Relaxed structures: Fd-3m ZnAl2O4(110) on F-43m NbFeSb(110)

1 cell of ZnAl2O4(110) on 2 of NbFeSb(110), with [1-10] along [001]; the film is strained by +3.7% and +3.7% in the plane and −1.9% along its normal. The learned potential PET-MAD placed the film on the substrate, for up to three pairs of terminations. DFT then relaxed up to 6 Å on each side of the interface, with the rest of the substrate held and the rest of the film rigid, and the same atoms of each slab alone.

The interface (28 Al, 22 Fe, 22 Nb, 56 O, 22 Sb and 14 Zn atoms), relaxed in r2SCAN+rVV10:
164
Lattice="0 5.9102 0 -8.3583 0 0 0 0 56" pbc="T T F"
Sb -4.182 3.039 6.741
Sb -0.003 3.039 6.741
Nb -4.181 0.054 7.033
Nb -0.002 0.054 7.033
Fe -6.266 1.48 7.095
Fe -2.087 1.48 7.095
Nb -6.269 2.962 8.936
Nb -2.089 2.962 8.936
Fe -4.179 4.489 9.002
Fe 0 4.489 9.002
Sb -6.269 0.003 9.071
Sb -2.09 0.003 9.071
Nb -4.178 0.015 11.131
Nb 0.001 0.015 11.131
Fe -6.269 1.488 11.139
Fe -2.09 1.488 11.139
Sb -4.18 2.97 11.073
Sb -0.001 2.97 11.073
Sb -6.269 0 13.194
Sb -2.09 0 13.194
Nb -6.269 2.955 13.194
Nb -2.09 2.955 13.194
Fe -4.179 4.433 13.194
Fe 0 4.433 13.194
Nb -4.179 0 15.284
Nb 0 0 15.284
Fe -6.269 1.478 15.284
Fe -2.09 1.478 15.284
Sb -4.179 2.955 15.284
Sb 0 2.955 15.284
Sb -6.269 0 17.374
Sb -2.09 0 17.374
Nb -6.269 2.955 17.374
Nb -2.09 2.955 17.374
Fe -4.179 4.433 17.374
Fe 0 4.433 17.374
Nb -4.179 0 19.463
Nb 0 0 19.463
Fe -6.269 1.478 19.463
Fe -2.09 1.478 19.463
Sb -4.179 2.955 19.463
Sb 0 2.955 19.463
Sb -6.269 0 21.553
Sb -2.09 0 21.553
Nb -6.269 2.955 21.553
Nb -2.09 2.955 21.553
Fe -4.179 4.433 21.553
Fe 0 4.433 21.553
Nb -8.352 0.02 23.64
Nb -4.179 0.017 23.628
Fe -6.27 1.485 23.635
Fe -2.081 1.497 23.626
Sb -8.35 2.98 23.661
Sb -4.182 2.973 23.654
Sb -2.094 0.024 25.685
Nb -2.087 3.015 25.741
Fe -4.159 4.484 25.737
Sb -6.249 5.904 25.705
Nb -6.26 2.953 25.781
Fe -0.01 4.476 25.785
Nb -8.335 0.209 27.735
Fe -2.095 1.527 27.703
Fe -6.249 1.603 27.683
Nb -4.172 0.198 27.788
Sb -4.139 3.099 27.932
Sb -0.028 3.025 27.956
O -0.162 5.654 29.6
Al -1.986 0.041 29.68
O -4.077 5.903 29.802
Zn -1.045 2.969 30.709
O -2.24 4.587 30.906
Zn -7.087 5.882 30.918
O -2.204 1.307 30.977
O -5.966 1.546 31
O -5.953 4.333 31.031
Al -4.18 1.354 31.115
Al -4.176 4.512 31.081
O -4.134 2.933 32.047
Al -6.293 2.941 32.142
O -8.207 2.946 32.337
O -3.929 5.887 32.318
Al -1.985 5.894 32.357
O -0.071 5.898 32.434
O -1.869 1.299 33.713
Al -8.29 1.466 33.672
O -6.373 1.652 33.679
Zn -3.001 2.937 33.691
O -6.374 4.226 33.689
Al -8.284 4.416 33.674
O -1.869 4.577 33.699
Zn -5.306 5.89 33.753
O -8.174 2.94 34.927
O -0.065 5.891 34.928
Al -6.209 2.938 35.075
Al -2.029 5.893 35.075
O -4.244 2.935 35.221
O -3.995 5.894 35.222
O -2.177 1.284 36.472
Al -4.12 1.46 36.472
O -6.063 1.637 36.472
Zn -1.033 2.933 36.472
O -6.073 4.25 36.472
Al -4.12 4.414 36.472
O -2.166 4.58 36.472
Zn -7.206 5.898 36.472
O -4.245 2.936 37.724
O -3.994 5.895 37.723
Al -6.208 2.937 37.87
Al -2.03 5.893 37.871
O -8.175 2.939 38.018
O -0.065 5.89 38.017
O -1.894 1.295 39.268
Al -8.299 1.459 39.268
O -6.345 1.625 39.269
Zn -3.027 2.943 39.268
O -6.356 4.239 39.268
Al -8.299 4.415 39.268
O -1.883 4.592 39.268
Zn -5.212 5.888 39.268
O -8.174 2.94 40.519
O -0.065 5.891 40.52
Al -6.209 2.938 40.667
Al -2.029 5.893 40.666
O -4.244 2.935 40.813
O -3.995 5.894 40.814
O -2.177 1.284 42.064
Al -4.12 1.46 42.064
O -6.063 1.637 42.064
Zn -1.033 2.933 42.064
O -6.073 4.25 42.065
Al -4.12 4.414 42.064
O -2.166 4.58 42.065
Zn -7.206 5.898 42.064
O -4.245 2.936 43.316
O -3.994 5.895 43.315
Al -6.208 2.937 43.462
Al -2.03 5.893 43.463
O -8.175 2.939 43.61
O -0.065 5.89 43.609
O -1.883 1.317 44.826
O -1.885 4.559 44.826
Zn -5.319 5.892 44.796
Al -8.256 1.444 44.864
O -6.36 1.648 44.855
Zn -3.068 2.938 44.87
O -6.358 4.225 44.858
Al -8.256 4.431 44.863
Al -2.002 5.892 46.138
O -0.103 5.893 46.114
O -8.161 2.939 46.158
O -3.947 5.894 46.229
Al -6.266 2.938 46.471
O -4.187 2.939 46.586
Zn -1.236 2.937 47.366
Al -4.23 1.296 47.499
Al -4.231 4.582 47.5
O -2.245 1.339 47.554
O -6.004 1.495 47.586
O -6.005 4.383 47.586
O -2.242 4.537 47.557
Zn -7.279 5.894 47.985
O -3.86 5.892 48.824
Al -2.022 5.893 48.768
O -0.398 5.901 49.218

The strained slab of Fd-3m ZnAl2O4(110) alone (28 Al, 56 O and 14 Zn atoms), relaxed in r2SCAN+rVV10:
98
Lattice="0 5.9102 0 -8.3583 0 0 0 0 33.6" pbc="T T F"
O -0.363 0.063 6.861
O -3.829 0.062 7.244
Al -1.991 0.062 7.3
Zn -7.253 0.062 8.097
O -2.209 1.413 8.52
O -5.974 1.575 8.489
O -5.974 4.458 8.488
O -2.209 4.619 8.518
Al -4.202 1.372 8.568
Al -4.202 4.661 8.568
Zn -1.209 3.016 8.708
O -4.153 3.016 9.488
Al -6.232 3.017 9.604
O -3.917 0.061 9.838
Al -1.967 0.061 9.922
O -8.132 3.015 9.915
O -0.063 0.06 9.953
O -1.847 1.39 11.241
Al -8.223 1.522 11.208
O -6.326 1.729 11.212
Zn -3.033 3.015 11.202
O -6.325 4.3 11.21
Al -8.223 4.508 11.209
O -1.848 4.641 11.24
Zn -5.285 0.06 11.275
O -0.033 0.058 12.46
O -8.141 3.017 12.459
Al -1.997 0.059 12.607
Al -6.177 3.015 12.607
O -3.963 0.061 12.754
O -4.212 3.012 12.753
Zn -7.174 0.065 14.004
O -2.144 1.361 14.004
Al -4.087 1.537 14.004
O -6.03 1.714 14.004
Zn -1 3.01 14.004
O -6.041 4.327 14.004
Al -4.087 4.491 14.004
O -2.133 4.657 14.005
O -3.962 0.062 15.255
O -4.212 3.013 15.256
Al -1.998 0.06 15.403
Al -6.176 3.015 15.402
O -0.033 0.057 15.549
O -8.142 3.016 15.55
Zn -5.179 0.055 16.8
O -1.862 1.372 16.8
Al -8.267 1.536 16.8
O -6.312 1.702 16.8
Zn -2.995 3.02 16.8
O -6.324 4.316 16.8
Al -8.267 4.492 16.8
O -1.851 4.669 16.8
O -0.033 0.058 18.052
O -8.141 3.017 18.051
Al -1.997 0.059 18.198
Al -6.177 3.015 18.199
O -3.963 0.061 18.346
O -4.212 3.012 18.345
Zn -7.174 0.065 19.596
O -2.144 1.361 19.596
Al -4.087 1.537 19.596
O -6.03 1.714 19.596
Zn -1 3.01 19.596
O -6.041 4.327 19.596
Al -4.087 4.491 19.596
O -2.133 4.657 19.596
O -3.962 0.062 20.847
O -4.212 3.013 20.848
Al -1.998 0.06 20.995
Al -6.176 3.015 20.994
O -0.033 0.057 21.141
O -8.142 3.016 21.142
Zn -5.286 0.059 22.328
O -1.851 1.394 22.358
Al -8.224 1.521 22.396
O -6.328 1.725 22.387
Zn -3.035 3.016 22.402
O -6.326 4.302 22.39
Al -8.223 4.508 22.395
O -1.852 4.636 22.358
O -0.071 0.06 23.646
Al -1.97 0.059 23.67
O -8.128 3.016 23.69
O -3.915 0.06 23.761
Al -6.233 3.016 24.003
O -4.155 3.016 24.118
Zn -1.204 3.014 24.898
Al -4.198 1.373 25.031
Al -4.198 4.659 25.032
O -2.213 1.416 25.086
O -5.972 1.572 25.118
O -5.972 4.46 25.118
O -2.21 4.614 25.089
Zn -7.247 0.061 25.517
Al -1.989 0.06 26.3
O -3.827 0.059 26.356
O -0.365 0.068 26.75
